Relaxed point defects in Th9Ni3O16 (P-3m1)

Each is one defect in a periodic cell, named by the atoms that it adds and removes. Nearby atoms may have rearranged, and its site needn't be the most stable one. Unless it was free, the lattice is the bulk crystal's, which may come from another functional.

One O vacancy (Ni21O111Th63), relaxed in r2SCAN:
195
Lattice="-9.9182 -3.4358 0 7.9346 -6.8715 0 0 0 30.6286" pbc="T T T"
Th -3.968 -6.871 0.009
Th 0 -6.872 0.009
Th 3.967 -6.871 0.009
Th -5.95 -3.436 0.009
Th -1.984 -3.436 0.009
Th 1.983 -3.436 0.009
Th 0 0 0.009
O -1.984 -8.017 0.82
O 1.984 -8.017 0.819
O -7.934 -4.581 0.82
O -3.967 -4.581 0.819
O 0 -4.581 0.819
O 3.967 -4.581 0.819
O -1.983 -1.146 0.82
O -3.968 -6.871 2.436
O 0 -6.871 2.435
O 3.967 -6.872 2.435
O -5.95 -3.435 2.436
O -1.984 -3.437 2.436
O 1.984 -3.436 2.435
O 0 0 2.437
Th -1.984 -8.016 3.239
Th 1.986 -8.016 3.238
Th -7.934 -4.581 3.239
Th -3.967 -4.581 3.242
Th 0 -4.583 3.238
Th 3.966 -4.58 3.238
Th -1.984 -1.146 3.239
O 0.001 -9.16 4.047
O 1.984 -5.726 4.049
O 5.949 -5.726 4.047
O 0.001 -2.292 4.047
O -5.953 -5.725 4.052
O -1.984 -5.728 4.052
O -3.965 -2.29 4.052
O -1.986 -8.02 5.668
O 1.985 -8.018 5.665
O -7.936 -4.577 5.668
O -3.967 -4.581 5.667
O -0.002 -4.582 5.665
O 3.967 -4.579 5.665
O -1.98 -1.146 5.668
Th 0.008 -9.157 6.463
Th -5.953 -5.723 6.474
Th -1.986 -5.73 6.474
Th 1.984 -5.726 6.473
Th 5.942 -5.722 6.463
Th -3.963 -2.291 6.474
Th 0.001 -2.3 6.463
O -3.976 -6.867 7.282
O 0.002 -6.871 7.276
O 3.966 -6.87 7.276
O -5.943 -3.431 7.282
O -1.983 -3.445 7.282
O 1.983 -3.438 7.276
O 0 0 7.289
O -0.007 -9.167 8.879
O -5.971 -5.717 8.909
O -1.982 -5.748 8.909
O 1.984 -5.726 8.899
O 5.958 -5.73 8.879
O -3.949 -2.278 8.909
O 0 -2.282 8.879
Th 0 0 9.643
Th -3.972 -6.876 9.709
Th 0.003 -6.876 9.707
Th 3.969 -6.866 9.707
Th -5.952 -3.429 9.709
Th -1.978 -3.438 9.709
Th 1.978 -3.437 9.707
O 1.976 -8.021 10.495
O -3.967 -4.581 10.494
O 0 -4.572 10.495
O 3.975 -4.586 10.495
O -1.982 -8.078 10.563
O -7.989 -4.552 10.563
O -1.931 -1.113 10.563
O -3.979 -6.862 12.114
O 3.933 -6.872 12.115
O 0.017 -6.841 12.115
O -1.986 -3.451 12.114
O 2.001 -3.466 12.115
O -5.937 -3.43 12.114
Th 1.959 -8.023 12.956
Th -1.981 -7.878 12.998
Th -7.815 -4.653 12.998
Th -3.967 -4.581 12.951
Th 0.007 -4.557 12.956
Th 3.985 -4.6 12.956
Th -2.105 -1.212 12.998
Ni 0.017 -9.15 14.818
Ni -5.944 -5.729 14.802
Ni -1.984 -5.719 14.802
Ni 1.984 -5.726 14.837
Ni 5.932 -5.718 14.818
Ni -3.973 -2.295 14.802
Ni 0.002 -2.311 14.818
Ni 0 0 14.955
Ni -3.962 -6.872 15.351
Ni -0.003 -6.871 15.359
Ni 3.969 -6.875 15.359
Ni -5.954 -3.44 15.351
Ni -1.986 -3.431 15.351
Ni 1.986 -3.433 15.359
Ni -1.984 -8.064 15.815
Ni 1.985 -8.022 15.833
Ni -7.975 -4.557 15.815
Ni -3.967 -4.581 15.835
Ni -0.005 -4.579 15.833
Ni 3.971 -4.578 15.833
Ni -1.943 -1.122 15.815
Th 0.003 -9.162 17.694
Th -5.941 -5.737 17.701
Th -1.98 -5.712 17.701
Th 1.984 -5.726 17.703
Th 5.949 -5.724 17.694
Th -3.981 -2.294 17.701
Th -0.001 -2.293 17.694
O -3.962 -6.878 18.526
O -0.006 -6.879 18.527
O 3.977 -6.873 18.527
O -5.96 -3.437 18.526
O -1.981 -3.428 18.526
O 1.98 -3.427 18.527
O 0 0 18.494
O -0.006 -9.166 20.141
O -5.947 -5.728 20.142
O -1.984 -5.722 20.142
O 1.984 -5.726 20.138
O 5.958 -5.729 20.141
O -3.971 -2.293 20.142
O -0.001 -2.283 20.141
Th -0.001 -6.873 20.949
Th 3.969 -6.872 20.949
Th 1.983 -3.434 20.949
Th 0 0 20.947
Th -3.966 -6.872 20.951
Th -5.952 -3.437 20.951
Th -1.984 -3.434 20.951
O -1.983 -8.016 21.759
O 1.982 -8.017 21.758
O -7.934 -4.583 21.759
O -3.967 -4.581 21.761
O 0.001 -4.579 21.758
O 3.968 -4.583 21.758
O -1.985 -1.145 21.759
O -3.967 -6.872 23.376
O 0 -6.871 23.375
O 3.967 -6.872 23.375
O -5.952 -3.435 23.376
O -1.983 -3.435 23.376
O 1.984 -3.436 23.375
O 0 0 23.371
Th -1.983 -8.017 24.178
Th 1.983 -8.017 24.178
Th -7.935 -4.581 24.178
Th -3.967 -4.581 24.178
Th 0 -4.581 24.178
Th 3.967 -4.581 24.178
Th -1.984 -1.145 24.178
O -0.001 -9.162 24.988
O -5.951 -5.726 24.989
O -1.984 -5.726 24.989
O 1.984 -5.726 24.989
O 5.952 -5.727 24.988
O -3.967 -2.29 24.989
O 0 -2.29 24.988
O -1.984 -8.017 26.605
O 1.983 -8.017 26.605
O -7.934 -4.581 26.605
O -3.967 -4.581 26.605
O 0 -4.581 26.605
O 3.968 -4.581 26.605
O -1.984 -1.145 26.605
Th 0 -9.162 27.408
Th -5.951 -5.726 27.408
Th -1.984 -5.726 27.408
Th 1.984 -5.726 27.408
Th 5.951 -5.726 27.408
Th -3.967 -2.291 27.408
Th 0 -2.29 27.408
O -3.967 -6.872 28.218
O 0 -6.871 28.218
O 3.967 -6.872 28.218
O -5.951 -3.436 28.218
O -1.984 -3.436 28.218
O 1.984 -3.436 28.218
O 0 0 28.218
O 0 -9.162 29.835
O -5.951 -5.726 29.835
O -1.984 -5.726 29.835
O 1.984 -5.726 29.835
O 5.951 -5.727 29.835
O -3.967 -2.29 29.835
O 0 -2.29 29.835
